Relaxed structures: Fm-3m CaF2(111) on P-6m2 GaSe(0001)

1 cell of CaF2(111) on 1 of GaSe(0001), with [1-10] along [11-20]; the film is strained by −2.0% and −2.0% in the plane and +2.2% along its normal. The learned potential PET-MAD placed the film on the substrate, for up to three pairs of terminations. DFT then relaxed up to 6 Å on each side of the interface, with the rest of the substrate held and the rest of the film rigid, and the same atoms of each slab alone.

The interface (6 Ca, 12 F, 8 Ga and 8 Se atoms), relaxed in r2SCAN+rVV10:
34
Lattice="3.7598 0 0 -1.8799 3.2561 0 0 0 64" pbc="T T F"
Se 1.879 1.089 7.485
Ga 3.757 0.003 8.647
Ga 0.001 0 11.088
Se 1.88 1.085 12.248
Se 0 0 15.515
Ga 0 2.171 16.673
Ga 0 2.171 19.104
Se 0 0 20.261
Se 1.88 1.085 23.528
Ga 0 0 24.686
Ga 0 0 27.118
Se 1.88 1.085 28.277
Se 0 0 31.543
Ga 0 2.171 32.698
Ga 0 2.172 35.129
Se 0.001 0.002 36.273
F 1.881 1.098 38.845
Ca 0.001 0.013 39.67
F 0.001 2.184 40.491
F 0.001 0.014 42.036
Ca 0.001 2.185 42.849
F 1.881 1.099 43.668
F 0.001 2.185 45.223
Ca 1.881 1.099 46.041
F 0.001 0.014 46.859
F 1.881 1.099 48.426
Ca 0.001 0.014 49.243
F 0.001 2.185 50.061
F 0.001 0.013 51.627
Ca -0.001 2.185 52.452
F 1.882 1.1 53.268
F 0.004 2.184 54.811
Ca 1.882 1.098 55.636
F 0.004 0.016 56.484

The strained slab of Fm-3m CaF2(111) alone (6 Ca and 12 F atoms), relaxed in r2SCAN+rVV10:
18
Lattice="3.7598 0 0 -1.8799 3.2561 0 0 0 30.72" pbc="T T F"
F 1.884 1.107 6.542
Ca 0.004 0.022 7.379
F 0.004 2.193 8.2
F 0.002 0.022 9.741
Ca 0.002 2.192 10.563
F 1.881 1.107 11.378
F -0.001 2.193 12.941
Ca 1.878 1.107 13.758
F -0.001 0.022 14.576
F 1.879 1.107 16.143
Ca -0.001 0.022 16.961
F -0.001 2.193 17.778
F -0.001 0.021 19.344
Ca -0.004 2.193 20.169
F 1.879 1.108 20.985
F 0.001 2.192 22.528
Ca 1.88 1.106 23.353
F 0.001 0.024 24.201

The interface (6 Ca, 12 F, 8 Ga and 8 Se atoms), relaxed in r2SCAN+rVV10:
34
Lattice="3.7598 0 0 -1.8799 3.2561 0 0 0 64" pbc="T T F"
Se -0.001 0.003 7.489
Ga -0.002 2.173 8.651
Ga 0.001 2.171 11.091
Se 0 0 12.252
Se 1.88 1.085 15.519
Ga 0 0 16.677
Ga 0 0 19.11
Se 1.88 1.085 20.268
Se 0 0 23.535
Ga 0 2.171 24.692
Ga 0 2.171 27.123
Se 0 0 28.281
Se 1.88 1.085 31.547
Ga 3.759 0 32.703
Ga 1.878 3.255 35.134
Se 1.878 1.084 36.277
F -0.017 2.168 38.851
Ca 1.862 1.083 39.675
F 1.862 3.253 40.494
F 1.862 1.082 42.039
Ca 1.862 3.253 42.853
F -0.018 2.168 43.671
F 1.861 3.253 45.227
Ca -0.018 2.168 46.045
F 1.861 1.082 46.862
F -0.018 2.167 48.429
Ca 1.861 1.082 49.247
F 1.861 3.253 50.064
F 1.862 1.081 51.63
Ca 1.859 3.253 52.455
F -0.017 2.168 53.271
F 1.864 3.252 54.814
Ca -0.017 2.166 55.639
F 1.864 1.084 56.487
